Relaxed structures from a DFT study of Cl at the (10-12)[1-210] symmetric tilt grain boundary in hcp Ru

They can include metastable forms and reference structures, such as a clean host or a free molecule. Learned potentials proposed many of the starting structures, and made any amorphous part.

A periodic cell (1 Cl and 127 Ru atoms), relaxed in r2SCAN with the first 24 atoms held:
128
Lattice="5.4082 6.3328 0 -5.4082 6.3328 0 0 0 25.3881" pbc="T T T"
Ru 0 1.257 0
Ru -2.704 3.847 0
Ru 0 3.847 0
Ru 2.704 3.847 0
Ru -2.704 7.59 0
Ru 0 7.59 0
Ru 2.704 7.59 0
Ru 0 10.18 0
Ru -4.056 5.699 1.309
Ru -1.352 5.699 1.309
Ru 1.352 5.699 1.309
Ru 4.056 5.699 1.309
Ru -1.352 2.967 1.952
Ru 1.352 2.968 1.952
Ru -1.352 9.3 1.952
Ru 1.352 9.3 1.952
Ru -1.352 2.967 23.436
Ru 1.352 2.968 23.436
Ru -1.352 9.3 23.436
Ru 1.352 9.3 23.436
Ru -4.056 5.699 24.079
Ru -1.352 5.699 24.079
Ru 1.352 5.699 24.079
Ru 4.056 5.699 24.079
Ru 0 0.972 2.921
Ru -2.703 7.303 2.921
Ru 0.001 7.304 2.921
Ru 2.704 7.305 2.921
Ru -2.704 4.724 3.444
Ru 0.001 4.723 3.446
Ru 2.705 4.725 3.447
Ru 0 11.055 3.446
Ru -1.351 2.731 4.531
Ru 1.354 2.731 4.534
Ru -1.355 9.064 4.535
Ru 1.351 9.064 4.531
Ru -4.056 6.475 5.026
Ru -1.351 6.475 5.027
Ru 1.353 6.475 5.027
Ru 4.057 6.475 5.027
Ru -2.703 4.465 6.073
Ru 0.002 4.463 6.076
Ru 2.706 4.457 6.085
Ru 0 10.796 6.077
Ru 0.002 1.862 6.62
Ru -2.703 8.193 6.627
Ru 0 8.195 6.62
Ru 2.705 8.197 6.616
Ru -4.058 6.184 7.669
Ru -1.347 6.184 7.669
Ru 1.35 6.179 7.675
Ru 4.06 6.179 7.675
Ru -1.35 3.593 8.156
Ru 1.354 3.595 8.178
Ru -1.351 9.928 8.179
Ru 1.353 9.926 8.156
Ru 0.008 1.604 9.249
Ru -0.005 7.936 9.249
Ru 2.706 7.932 9.233
Ru -2.702 7.935 9.283
Ru 2.706 5.346 9.771
Ru -2.702 5.364 9.775
Ru -0.001 5.359 9.794
Ru 0.003 11.692 9.793
Ru -1.361 3.364 10.727
Ru 1.363 9.697 10.727
Ru 1.332 3.328 10.769
Ru -1.329 9.659 10.77
Ru -4.073 6.953 11.373
Ru -1.33 6.953 11.374
Ru 1.357 6.973 11.373
Ru 4.057 6.973 11.373
Ru -0.114 2.475 12.695
Ru -2.701 5.108 12.691
Ru 0.004 5.064 12.693
Ru 2.708 5.186 12.694
Ru 0.12 8.807 12.695
Ru 2.706 8.83 12.694
Cl -2.701 9.242 12.691
Ru 0.003 11.396 12.694
Ru -4.073 6.951 14.014
Ru -1.331 6.951 14.014
Ru 1.357 6.971 14.014
Ru 4.056 6.972 14.014
Ru 1.335 3.328 14.618
Ru -1.33 9.66 14.617
Ru -1.361 3.365 14.661
Ru 1.365 9.698 14.661
Ru 2.707 5.346 15.618
Ru -2.702 5.364 15.615
Ru 0 5.36 15.595
Ru 0.004 11.692 15.596
Ru 0.008 1.605 16.137
Ru -2.703 7.935 16.104
Ru -0.004 7.937 16.137
Ru 2.706 7.933 16.153
Ru -1.35 3.593 17.233
Ru 1.353 3.595 17.209
Ru -1.351 9.928 17.209
Ru 1.352 9.926 17.233
Ru -4.058 6.185 17.72
Ru -1.347 6.185 17.719
Ru 1.35 6.18 17.713
Ru 4.06 6.18 17.713
Ru 0.002 1.862 18.769
Ru -2.702 8.193 18.762
Ru 0.001 8.195 18.769
Ru 2.706 8.196 18.772
Ru -2.703 4.465 19.313
Ru 0.003 4.463 19.311
Ru 2.705 4.457 19.301
Ru -0.001 10.796 19.31
Ru -4.056 6.474 20.362
Ru -1.351 6.475 20.361
Ru 1.353 6.474 20.361
Ru 4.057 6.474 20.361
Ru -1.351 2.731 20.857
Ru 1.355 2.732 20.853
Ru -1.353 9.065 20.853
Ru 1.352 9.064 20.856
Ru -2.703 4.723 21.945
Ru 0.001 4.722 21.942
Ru 2.705 4.723 21.943
Ru 0.001 11.055 21.943
Ru -0.001 0.972 22.466
Ru -2.704 7.303 22.466
Ru 0.001 7.304 22.466
Ru 2.704 7.304 22.465

A periodic cell (1 Cl and 127 Ru atoms), relaxed in r2SCAN with the first 24 atoms held:
128
Lattice="5.4082 6.3328 0 -5.4082 6.3328 0 0 0 25.3881" pbc="T T T"
Ru 0 1.257 0
Ru -2.704 3.847 0
Ru 0 3.847 0
Ru 2.704 3.847 0
Ru -2.704 7.59 0
Ru 0 7.59 0
Ru 2.704 7.59 0
Ru 0 10.18 0
Ru -4.056 5.699 1.309
Ru -1.352 5.699 1.309
Ru 1.352 5.699 1.309
Ru 4.056 5.699 1.309
Ru -1.352 2.967 1.952
Ru 1.352 2.968 1.952
Ru -1.352 9.3 1.952
Ru 1.352 9.3 1.952
Ru -1.352 2.967 23.436
Ru 1.352 2.968 23.436
Ru -1.352 9.3 23.436
Ru 1.352 9.3 23.436
Ru -4.056 5.699 24.079
Ru -1.352 5.699 24.079
Ru 1.352 5.699 24.079
Ru 4.056 5.699 24.079
Ru 0 0.971 2.912
Ru -2.704 7.303 2.914
Ru 0 7.304 2.912
Ru 2.704 7.305 2.908
Ru -2.703 4.724 3.438
Ru 0.001 4.723 3.437
Ru 2.705 4.724 3.434
Ru 0.001 11.056 3.437
Ru -1.352 2.734 4.52
Ru 1.351 2.733 4.524
Ru -1.351 9.066 4.523
Ru 1.353 9.067 4.52
Ru -4.056 6.478 5.012
Ru -1.352 6.477 5.012
Ru 1.352 6.475 5.009
Ru 4.057 6.475 5.008
Ru -2.703 4.459 6.066
Ru -0.003 4.463 6.059
Ru 2.705 4.464 6.055
Ru 0.005 10.796 6.059
Ru 0.001 1.859 6.605
Ru -2.702 8.195 6.602
Ru 0.002 8.192 6.605
Ru 2.705 8.194 6.602
Ru 1.343 6.19 7.636
Ru 4.067 6.19 7.636
Ru -4.054 6.178 7.656
Ru -1.352 6.178 7.655
Ru -1.349 3.592 8.148
Ru 1.355 3.592 8.133
Ru -1.351 9.924 8.133
Ru 1.353 9.925 8.148
Ru 0.012 1.597 9.237
Ru -2.702 7.93 9.231
Ru -0.008 7.93 9.236
Ru 2.706 7.921 9.218
Ru 2.706 5.344 9.669
Ru 0.011 5.348 9.765
Ru -2.702 5.352 9.764
Ru -0.008 11.68 9.766
Ru 1.346 3.326 10.703
Ru -1.342 3.364 10.732
Ru -1.343 9.66 10.703
Ru 1.345 9.698 10.731
Ru 1.326 7.029 11.31
Ru 4.087 7.028 11.31
Ru -4.051 6.964 11.378
Ru -1.352 6.965 11.377
Ru 0.021 2.49 12.695
Ru -0.073 5.038 12.693
Ru -2.7 5.108 12.692
Cl 2.701 5.613 12.695
Ru -0.014 8.823 12.694
Ru 2.707 8.836 12.694
Ru -2.702 8.882 12.695
Ru 0.081 11.371 12.692
Ru -4.052 6.963 14.009
Ru -1.352 6.963 14.01
Ru 1.324 7.026 14.076
Ru 4.088 7.026 14.076
Ru 1.347 3.328 14.685
Ru -1.342 3.364 14.656
Ru -1.343 9.66 14.684
Ru 1.346 9.698 14.656
Ru 0.011 5.347 15.624
Ru -2.702 5.352 15.627
Ru -0.007 11.68 15.624
Ru 2.707 5.344 15.719
Ru 0.011 1.597 16.15
Ru -2.702 7.931 16.155
Ru -0.008 7.931 16.15
Ru 2.705 7.922 16.169
Ru -1.35 3.592 17.24
Ru 1.352 9.925 17.24
Ru 1.354 3.591 17.255
Ru -1.352 9.924 17.255
Ru -4.055 6.18 17.733
Ru -1.352 6.179 17.733
Ru 1.343 6.191 17.752
Ru 4.067 6.191 17.752
Ru 0.001 1.859 18.785
Ru -2.702 8.194 18.786
Ru 0.001 8.192 18.785
Ru 2.705 8.194 18.786
Ru -2.703 4.458 19.321
Ru -0.004 4.463 19.328
Ru 2.705 4.464 19.332
Ru 0.005 10.797 19.328
Ru -4.055 6.476 20.376
Ru -1.352 6.476 20.376
Ru 1.353 6.473 20.379
Ru 4.056 6.473 20.38
Ru -1.352 2.733 20.868
Ru 1.352 2.733 20.864
Ru -1.35 9.066 20.865
Ru 1.354 9.067 20.868
Ru -2.703 4.724 21.95
Ru 0.001 4.723 21.952
Ru 2.705 4.724 21.954
Ru 0.002 11.056 21.952
Ru 0 0.971 22.474
Ru -2.704 7.304 22.473
Ru 0.001 7.304 22.474
Ru 2.704 7.306 22.478

A periodic cell (1 Cl and 127 Ru atoms), relaxed in r2SCAN with the first 24 atoms held:
128
Lattice="5.4082 6.3328 0 -5.4082 6.3328 0 0 0 25.3881" pbc="T T T"
Ru 0 1.257 0
Ru -2.704 3.847 0
Ru 0 3.847 0
Ru 2.704 3.847 0
Ru -2.704 7.59 0
Ru 0 7.59 0
Ru 2.704 7.59 0
Ru 0 10.18 0
Ru -4.056 5.699 1.309
Ru -1.352 5.699 1.309
Ru 1.352 5.699 1.309
Ru 4.056 5.699 1.309
Ru -1.352 2.967 1.952
Ru 1.352 2.968 1.952
Ru -1.352 9.3 1.952
Ru 1.352 9.3 1.952
Ru -1.352 2.967 23.436
Ru 1.352 2.968 23.436
Ru -1.352 9.3 23.436
Ru 1.352 9.3 23.436
Ru -4.056 5.699 24.079
Ru -1.352 5.699 24.079
Ru 1.352 5.699 24.079
Ru 4.056 5.699 24.079
Ru 0.001 0.969 2.918
Ru -2.703 7.303 2.921
Ru -0.001 7.303 2.921
Ru 2.704 7.301 2.919
Ru -2.703 4.721 3.443
Ru 0 4.722 3.443
Ru 2.704 4.721 3.446
Ru 0.001 11.054 3.445
Ru -1.353 2.732 4.531
Ru 1.349 2.731 4.529
Ru -1.352 9.057 4.527
Ru 1.354 9.064 4.53
Ru -4.057 6.471 5.02
Ru -1.352 6.466 5.022
Ru 1.353 6.471 5.02
Ru 4.057 6.475 5.018
Ru -2.708 4.457 6.072
Ru 0.004 4.456 6.07
Ru 2.704 4.458 6.07
Ru 0 10.791 6.07
Ru 0.001 1.859 6.618
Ru -2.705 8.192 6.615
Ru 0.002 8.191 6.614
Ru 2.705 8.191 6.618
Ru -4.042 6.194 7.68
Ru -1.351 6.183 7.672
Ru 1.338 6.195 7.678
Ru 4.058 6.179 7.66
Ru -1.35 9.905 8.113
Ru -1.35 3.592 8.153
Ru 1.352 3.581 8.164
Ru 1.356 9.914 8.165
Ru -2.739 7.878 9.241
Ru 0.039 7.88 9.241
Ru -0.002 1.59 9.257
Ru 2.709 7.924 9.257
Ru -2.703 5.342 9.774
Ru 0.002 5.343 9.774
Ru 2.657 5.372 9.775
Ru 0.048 11.702 9.779
Cl -1.358 9.974 10.45
Ru 1.277 3.345 10.75
Ru -1.35 3.357 10.741
Ru 1.43 9.677 10.751
Ru -4.053 6.944 11.407
Ru -1.349 6.878 11.423
Ru 1.357 6.945 11.406
Ru 4.059 6.926 11.426
Ru -2.676 8.833 12.629
Ru -0.021 8.833 12.628
Ru -0.027 2.473 12.707
Ru -2.705 5.059 12.741
Ru 0.01 5.058 12.74
Ru 2.739 8.807 12.708
Ru 2.684 5.116 12.861
Ru 0.027 11.449 12.859
Ru -4.022 7.022 14.013
Ru -1.35 6.985 14.013
Ru 1.324 7.024 14.014
Ru 4.058 6.995 14.045
Ru 1.364 3.35 14.634
Ru -1.349 9.688 14.621
Ru 1.346 9.683 14.635
Ru -1.349 3.361 14.666
Ru -2.708 5.353 15.616
Ru 0.009 5.353 15.616
Ru 2.703 5.353 15.62
Ru 0.005 11.686 15.62
Ru -2.699 7.94 16.146
Ru 0 7.94 16.146
Ru 0.009 1.606 16.159
Ru 2.7 7.938 16.159
Ru -1.351 3.599 17.231
Ru 1.354 3.604 17.223
Ru -1.35 9.94 17.218
Ru 1.353 9.937 17.224
Ru -4.052 6.191 17.725
Ru -1.35 6.19 17.721
Ru 1.351 6.191 17.726
Ru 4.058 6.195 17.723
Ru 0.003 1.869 18.779
Ru -2.7 8.203 18.776
Ru 0 8.204 18.776
Ru 2.705 8.202 18.778
Ru -2.703 4.468 19.316
Ru 0.002 4.468 19.316
Ru 2.705 4.466 19.313
Ru 0.001 10.799 19.312
Ru -4.055 6.478 20.364
Ru -1.351 6.478 20.363
Ru 1.353 6.478 20.365
Ru 4.057 6.477 20.363
Ru -1.351 2.735 20.86
Ru 1.354 2.736 20.859
Ru -1.351 9.07 20.859
Ru 1.352 9.069 20.859
Ru -2.703 4.725 21.946
Ru 0.001 4.725 21.946
Ru 2.705 4.727 21.946
Ru 0.001 11.059 21.946
Ru 0 0.973 22.469
Ru -2.703 7.306 22.47
Ru 0 7.306 22.47
Ru 2.705 7.306 22.469

A periodic cell (1 Cl and 127 Ru atoms), relaxed in r2SCAN with the first 24 atoms held:
128
Lattice="5.4082 6.3328 0 -5.4082 6.3328 0 0 0 25.3881" pbc="T T T"
Ru 0 1.257 0
Ru -2.704 3.847 0
Ru 0 3.847 0
Ru 2.704 3.847 0
Ru -2.704 7.59 0
Ru 0 7.59 0
Ru 2.704 7.59 0
Ru 0 10.18 0
Ru -4.056 5.699 1.309
Ru -1.352 5.699 1.309
Ru 1.352 5.699 1.309
Ru 4.056 5.699 1.309
Ru -1.352 2.967 1.952
Ru 1.352 2.968 1.952
Ru -1.352 9.3 1.952
Ru 1.352 9.3 1.952
Ru -1.352 2.967 23.436
Ru 1.352 2.968 23.436
Ru -1.352 9.3 23.436
Ru 1.352 9.3 23.436
Ru -4.056 5.699 24.079
Ru -1.352 5.699 24.079
Ru 1.352 5.699 24.079
Ru 4.056 5.699 24.079
Ru 0.001 0.978 2.914
Ru -2.704 7.309 2.914
Ru 0 7.309 2.914
Ru 2.704 7.31 2.914
Ru -2.703 4.732 3.437
Ru 0 4.732 3.438
Ru 2.705 4.732 3.439
Ru 0 11.065 3.439
Ru -1.352 2.741 4.524
Ru 1.351 2.742 4.526
Ru -1.352 9.072 4.532
Ru 1.353 9.075 4.526
Ru -4.057 6.487 5.015
Ru -1.352 6.488 5.018
Ru 1.353 6.487 5.014
Ru 4.056 6.481 5.024
Ru -2.702 4.477 6.064
Ru -0.002 4.476 6.064
Ru 2.702 4.472 6.068
Ru 0.003 10.805 6.068
Ru 0.001 1.876 6.608
Ru -2.705 8.206 6.615
Ru 0.003 8.206 6.615
Ru 2.705 8.209 6.609
Ru -4.056 6.197 7.649
Ru 1.354 6.197 7.649
Ru -1.351 6.21 7.662
Ru 4.058 6.197 7.663
Ru -1.35 3.606 8.145
Ru 1.346 3.615 8.165
Ru -1.35 9.94 8.165
Ru 1.361 9.948 8.165
Ru -0.004 1.615 9.246
Ru 2.711 7.949 9.245
Ru -2.708 7.992 9.238
Ru 0.007 7.991 9.238
Ru -2.733 5.361 9.729
Ru 0.032 5.363 9.73
Ru 2.683 5.369 9.746
Ru 0.025 11.702 9.747
Ru -1.35 3.337 10.724
Ru 1.362 3.349 10.748
Ru -1.351 9.74 10.738
Ru 1.344 9.681 10.748
Ru -4.143 6.95 11.4
Ru 1.443 6.95 11.4
Ru 4.058 6.914 11.4
Cl -1.35 6.296 11.474
Ru -0.019 2.453 12.696
Ru 2.712 5.037 12.731
Ru -2.68 8.768 12.663
Ru -0.02 8.768 12.664
Ru 2.729 8.787 12.696
Ru 0 11.37 12.73
Ru -2.762 5.011 12.84
Ru 0.065 5.011 12.84
Ru -4.052 6.974 14.022
Ru 1.353 6.975 14.023
Ru 4.058 6.951 14.032
Ru -1.349 7.019 14.126
Ru 1.367 3.33 14.63
Ru -1.35 9.642 14.639
Ru 1.341 9.663 14.629
Ru -1.35 3.322 14.667
Ru -2.713 5.32 15.623
Ru 0.012 5.32 15.623
Ru 2.706 5.327 15.619
Ru 0.002 11.659 15.619
Ru 0.005 1.58 16.153
Ru -2.703 7.912 16.169
Ru 0.003 7.911 16.17
Ru 2.703 7.913 16.153
Ru -1.351 3.574 17.235
Ru 1.352 3.572 17.22
Ru -1.351 9.916 17.235
Ru 1.354 9.906 17.22
Ru -4.057 6.168 17.731
Ru -1.351 6.168 17.732
Ru 1.355 6.168 17.731
Ru 4.057 6.166 17.719
Ru 0.001 1.851 18.779
Ru -2.704 8.18 18.785
Ru 0.003 8.18 18.785
Ru 2.705 8.184 18.779
Ru -2.704 4.451 19.316
Ru 0.002 4.452 19.317
Ru 2.705 4.45 19.316
Ru 0.001 10.783 19.316
Ru -4.055 6.463 20.367
Ru -1.351 6.463 20.369
Ru 1.353 6.464 20.367
Ru 4.057 6.468 20.37
Ru -1.351 2.723 20.858
Ru 1.353 2.724 20.86
Ru -1.351 9.058 20.863
Ru 1.353 9.057 20.861
Ru -2.703 4.718 21.947
Ru 0.001 4.718 21.947
Ru 2.705 4.717 21.946
Ru 0.001 11.05 21.946
Ru 0 0.968 22.47
Ru -2.703 7.301 22.47
Ru 0 7.301 22.47
Ru 2.705 7.301 22.471

A periodic cell (1 Cl and 127 Ru atoms), relaxed in r2SCAN with the first 24 atoms held:
128
Lattice="5.4082 6.3328 0 -5.4082 6.3328 0 0 0 25.3881" pbc="T T T"
Ru 0 1.257 0
Ru -2.704 3.847 0
Ru 0 3.847 0
Ru 2.704 3.847 0
Ru -2.704 7.59 0
Ru 0 7.59 0
Ru 2.704 7.59 0
Ru 0 10.18 0
Ru -4.056 5.699 1.309
Ru -1.352 5.699 1.309
Ru 1.352 5.699 1.309
Ru 4.056 5.699 1.309
Ru -1.352 2.967 1.952
Ru 1.352 2.968 1.952
Ru -1.352 9.3 1.952
Ru 1.352 9.3 1.952
Ru -1.352 2.967 23.436
Ru 1.352 2.968 23.436
Ru -1.352 9.3 23.436
Ru 1.352 9.3 23.436
Ru -4.056 5.699 24.079
Ru -1.352 5.699 24.079
Ru 1.352 5.699 24.079
Ru 4.056 5.699 24.079
Ru 0 0.971 2.916
Ru -2.704 7.305 2.912
Ru 0.001 7.304 2.916
Ru 2.704 7.296 2.931
Ru -0.001 4.724 3.437
Ru 2.704 4.72 3.444
Ru 0.002 11.057 3.437
Ru -2.703 4.715 3.451
Ru -1.352 2.73 4.527
Ru 1.351 2.735 4.523
Ru -1.352 9.067 4.522
Ru 1.351 9.062 4.526
Ru -4.058 6.477 5.012
Ru -1.349 6.478 5.011
Ru 1.348 6.472 5.023
Ru 4.061 6.472 5.023
Ru -2.704 4.46 6.065
Ru -0.007 4.456 6.068
Ru 2.705 4.467 6.08
Ru 0.007 10.789 6.068
Ru 0.006 1.872 6.622
Ru -2.703 8.199 6.609
Ru -0.004 8.204 6.621
Ru 2.705 8.171 6.623
Ru 1.362 6.19 7.64
Ru 4.049 6.19 7.641
Ru -4.043 6.187 7.653
Ru -1.363 6.186 7.653
Ru 1.333 3.567 8.126
Ru -1.33 9.9 8.125
Ru -1.349 3.596 8.155
Ru 1.353 9.928 8.155
Ru -0.006 1.58 9.249
Ru -2.702 7.949 9.233
Ru 0.01 7.913 9.249
Ru 2.706 7.947 9.204
Ru -0.077 5.361 9.742
Ru 0.079 11.693 9.744
Ru -2.703 5.346 9.777
Cl 2.712 5.218 10.465
Ru 1.304 3.349 10.725
Ru -1.351 3.351 10.745
Ru -1.3 9.677 10.726
Ru 1.355 9.683 10.744
Ru -4.058 6.953 11.397
Ru -1.346 6.954 11.396
Ru 1.316 6.997 11.396
Ru 4.096 6.999 11.397
Ru -0.002 2.47 12.693
Ru -2.701 5.073 12.711
Ru -0.011 5.056 12.725
Ru -2.702 8.802 12.691
Ru 0.009 8.802 12.693
Ru 2.707 8.814 12.699
Ru 0.016 11.389 12.726
Ru 2.706 5.06 12.945
Ru -4.053 6.969 14.019
Ru -1.351 6.969 14.019
Ru 1.345 6.993 14.049
Ru 4.067 6.993 14.05
Ru -1.346 3.354 14.657
Ru 1.36 3.356 14.658
Ru -1.356 9.688 14.659
Ru 1.35 9.688 14.657
Ru 0.001 5.349 15.625
Ru 2.706 5.346 15.638
Ru -2.703 5.351 15.622
Ru 0.003 11.682 15.625
Ru 0.001 1.596 16.159
Ru -2.702 7.931 16.151
Ru 0.002 7.928 16.158
Ru 2.705 7.936 16.163
Ru -1.351 3.595 17.235
Ru 1.352 3.595 17.234
Ru -1.35 9.927 17.235
Ru 1.352 9.928 17.235
Ru -4.055 6.185 17.728
Ru -1.352 6.185 17.728
Ru 1.35 6.186 17.735
Ru 4.06 6.186 17.735
Ru 0.002 1.864 18.783
Ru -2.703 8.198 18.778
Ru 0 8.197 18.783
Ru 2.705 8.194 18.782
Ru -2.704 4.462 19.32
Ru 0.001 4.46 19.319
Ru 2.705 4.464 19.32
Ru 0 10.793 19.319
Ru -4.056 6.476 20.369
Ru -1.352 6.475 20.369
Ru 1.353 6.475 20.371
Ru 4.057 6.475 20.371
Ru -1.352 2.734 20.863
Ru 1.353 2.733 20.862
Ru -1.352 9.066 20.862
Ru 1.353 9.067 20.863
Ru -2.703 4.723 21.948
Ru 0 4.724 21.949
Ru 2.705 4.724 21.949
Ru 0.001 11.057 21.949
Ru 0.001 0.972 22.471
Ru -2.704 7.305 22.471
Ru 0 7.304 22.471
Ru 2.705 7.305 22.473

A periodic cell (1 Cl and 127 Ru atoms), relaxed in r2SCAN with the first 24 atoms held:
128
Lattice="5.4082 6.3328 0 -5.4082 6.3328 0 0 0 25.3881" pbc="T T T"
Ru 0 1.257 0
Ru -2.704 3.847 0
Ru 0 3.847 0
Ru 2.704 3.847 0
Ru -2.704 7.59 0
Ru 0 7.59 0
Ru 2.704 7.59 0
Ru 0 10.18 0
Ru -4.056 5.699 1.309
Ru -1.352 5.699 1.309
Ru 1.352 5.699 1.309
Ru 4.056 5.699 1.309
Ru -1.352 2.967 1.952
Ru 1.352 2.968 1.952
Ru -1.352 9.3 1.952
Ru 1.352 9.3 1.952
Ru -1.352 2.967 23.436
Ru 1.352 2.968 23.436
Ru -1.352 9.3 23.436
Ru 1.352 9.3 23.436
Ru -4.056 5.699 24.079
Ru -1.352 5.699 24.079
Ru 1.352 5.699 24.079
Ru 4.056 5.699 24.079
Ru -0.002 0.977 2.911
Ru -2.704 7.306 2.915
Ru 0.003 7.31 2.911
Ru 2.704 7.303 2.923
Ru -2.703 4.727 3.436
Ru 0.001 4.725 3.446
Ru 2.705 4.73 3.439
Ru 0 11.058 3.446
Ru -1.351 2.736 4.524
Ru 1.35 2.748 4.526
Ru -1.351 9.081 4.525
Ru 1.351 9.069 4.524
Ru -4.054 6.49 5.01
Ru -1.353 6.491 5.01
Ru 1.352 6.485 5.018
Ru 4.057 6.485 5.018
Ru -2.704 4.476 6.07
Ru -0.021 4.485 6.074
Ru 2.705 4.461 6.061
Ru 0.022 10.818 6.074
Ru 0.009 1.87 6.624
Ru -2.703 8.207 6.57
Ru -0.008 8.203 6.625
Ru 2.706 8.212 6.614
Ru -4.064 6.166 7.649
Ru -1.342 6.167 7.65
Ru 1.35 6.211 7.661
Ru 4.061 6.211 7.661
Ru 1.316 3.643 8.138
Ru -1.313 9.975 8.139
Ru -1.357 3.604 8.162
Ru 1.36 9.936 8.162
Ru -0.073 1.599 9.256
Ru 0.077 7.932 9.257
Ru 2.706 7.966 9.268
Cl -2.703 8.495 9.33
Ru -2.702 5.385 9.817
Ru -0.018 5.401 9.754
Ru 2.705 5.385 9.76
Ru 0.023 11.734 9.753
Ru -1.342 3.388 10.755
Ru 1.306 3.43 10.795
Ru 1.345 9.72 10.755
Ru -1.303 9.765 10.795
Ru 1.353 6.926 11.413
Ru 4.061 6.926 11.414
Ru -4.084 6.885 11.465
Ru -1.318 6.884 11.466
Ru -0.003 2.455 12.703
Ru -2.701 5.047 12.731
Ru 0.009 5.039 12.742
Ru -2.701 8.763 12.687
Ru 0.009 8.788 12.703
Ru 2.707 8.789 12.691
Ru -0.002 11.372 12.742
Ru 2.707 5.027 12.768
Ru 1.356 6.949 14.033
Ru 4.057 6.948 14.032
Ru -4.054 6.952 14.053
Ru -1.349 6.951 14.053
Ru -1.353 3.326 14.658
Ru 1.361 3.323 14.653
Ru -1.356 9.657 14.653
Ru 1.358 9.658 14.659
Ru -2.703 5.325 15.631
Ru 0.005 5.323 15.626
Ru 2.705 5.324 15.622
Ru -0.001 11.655 15.625
Ru -0.001 1.578 16.153
Ru -2.702 7.908 16.153
Ru 0.005 7.911 16.153
Ru 2.706 7.913 16.154
Ru -1.351 3.576 17.238
Ru 1.354 3.576 17.235
Ru -1.351 9.908 17.235
Ru 1.353 9.908 17.238
Ru -4.055 6.167 17.731
Ru -1.35 6.167 17.731
Ru 1.354 6.168 17.731
Ru 4.057 6.168 17.731
Ru 0.002 1.848 18.78
Ru -2.703 8.18 18.781
Ru 0.001 8.181 18.78
Ru 2.705 8.18 18.78
Ru -2.703 4.45 19.32
Ru 0.002 4.449 19.319
Ru 2.705 4.449 19.319
Ru 0.001 10.782 19.319
Ru -4.055 6.464 20.37
Ru -1.351 6.464 20.37
Ru 1.353 6.464 20.369
Ru 4.057 6.464 20.369
Ru -1.351 2.724 20.861
Ru 1.353 2.724 20.862
Ru -1.351 9.057 20.862
Ru 1.353 9.057 20.862
Ru -2.703 4.717 21.948
Ru 0.001 4.718 21.948
Ru 2.705 4.717 21.948
Ru 0.001 11.051 21.949
Ru 0.001 0.968 22.47
Ru -2.704 7.301 22.472
Ru 0.001 7.3 22.47
Ru 2.704 7.3 22.471

A periodic cell (1 Cl and 128 Ru atoms), relaxed in r2SCAN with the first 24 atoms held:
129
Lattice="5.4082 6.3328 0 -5.4082 6.3328 0 0 0 25.3881" pbc="T T T"
Ru 0 1.257 0
Ru -2.704 3.847 0
Ru 0 3.847 0
Ru 2.704 3.847 0
Ru -2.704 7.59 0
Ru 0 7.59 0
Ru 2.704 7.59 0
Ru 0 10.18 0
Ru -4.056 5.699 1.309
Ru -1.352 5.699 1.309
Ru 1.352 5.699 1.309
Ru 4.056 5.699 1.309
Ru -1.352 2.967 1.952
Ru 1.352 2.968 1.952
Ru -1.352 9.3 1.952
Ru 1.352 9.3 1.952
Ru -1.352 2.967 23.436
Ru 1.352 2.968 23.436
Ru -1.352 9.3 23.436
Ru 1.352 9.3 23.436
Ru -4.056 5.699 24.079
Ru -1.352 5.699 24.079
Ru 1.352 5.699 24.079
Ru 4.056 5.699 24.079
Ru 0.001 0.971 2.901
Ru -2.704 7.304 2.902
Ru 0.001 7.307 2.893
Ru 2.704 7.307 2.893
Ru -2.704 4.725 3.426
Ru 0.001 4.723 3.422
Ru 2.704 4.723 3.422
Ru 0.002 11.057 3.426
Ru -1.354 2.73 4.509
Ru 1.352 2.728 4.509
Ru -1.35 9.063 4.509
Ru 1.352 9.067 4.506
Ru -4.056 6.472 4.995
Ru -1.353 6.472 4.987
Ru 1.352 6.476 4.982
Ru 4.058 6.471 4.987
Ru -2.704 4.454 6.045
Ru -0.005 4.458 6.026
Ru 2.71 4.457 6.025
Ru 0.002 10.787 6.044
Ru -0.004 1.85 6.575
Ru -2.698 8.183 6.575
Ru 0.003 8.188 6.581
Ru 2.703 8.189 6.58
Ru -4.055 6.17 7.639
Ru -1.357 6.179 7.6
Ru 1.353 6.185 7.592
Ru 4.062 6.179 7.6
Ru -1.344 3.593 8.123
Ru 1.354 3.578 8.068
Ru -1.356 9.926 8.123
Ru 1.354 9.927 8.138
Ru -0.021 1.56 9.192
Ru -2.679 7.892 9.192
Ru -0.022 7.944 9.201
Ru 2.73 7.943 9.2
Ru -0.026 5.354 9.621
Ru 2.734 5.356 9.621
Ru -2.677 5.346 9.741
Ru -0.022 11.679 9.74
Ru 1.354 3.144 10.574
Ru -1.368 3.329 10.709
Ru -1.334 9.663 10.709
Ru 1.353 9.762 10.743
Ru 1.355 7.178 11.251
Ru -4.054 6.937 11.367
Ru -1.333 6.94 11.398
Ru 4.043 6.94 11.399
Cl 1.353 5.015 11.669
Ru -0.021 2.475 12.696
Ru -2.721 5.094 12.686
Ru -2.676 8.807 12.696
Ru -0.006 8.835 12.705
Ru 2.716 8.835 12.704
Ru 0.024 11.427 12.686
Ru -0.204 5.054 13.174
Ru 2.915 5.054 13.172
Ru -4.054 6.971 14.02
Ru -1.401 7.071 14.095
Ru 1.354 7.062 14.108
Ru 4.109 7.071 14.095
Ru -1.344 3.337 14.727
Ru 1.354 3.345 14.683
Ru -1.355 9.67 14.727
Ru 1.355 9.689 14.685
Ru -0.001 5.347 15.715
Ru 2.709 5.347 15.714
Ru -2.711 5.363 15.665
Ru 0.011 11.695 15.664
Ru 0.006 1.599 16.197
Ru -2.706 7.932 16.197
Ru 0.01 7.928 16.206
Ru 2.697 7.928 16.207
Ru -1.352 3.596 17.281
Ru 1.353 3.608 17.267
Ru -1.349 9.928 17.281
Ru 1.353 9.94 17.273
Ru -4.055 6.184 17.761
Ru -1.358 6.189 17.768
Ru 1.354 6.201 17.799
Ru 4.065 6.19 17.768
Ru 0.005 1.869 18.814
Ru -2.705 8.202 18.813
Ru -0.002 8.199 18.817
Ru 2.708 8.199 18.817
Ru -2.706 4.464 19.348
Ru 0.003 10.798 19.348
Ru 0.003 4.47 19.352
Ru 2.702 4.47 19.352
Ru -4.056 6.482 20.396
Ru -1.353 6.479 20.395
Ru 1.353 6.478 20.405
Ru 4.058 6.479 20.395
Ru -1.351 2.738 20.881
Ru 1.353 2.737 20.879
Ru -1.351 9.071 20.881
Ru 1.353 9.07 20.882
Ru -2.703 4.726 21.96
Ru 0 4.73 21.963
Ru 2.706 4.73 21.963
Ru 0.001 11.059 21.96
Ru 0.001 0.976 22.489
Ru -2.704 7.309 22.49
Ru -0.002 7.308 22.49
Ru 2.706 7.308 22.49
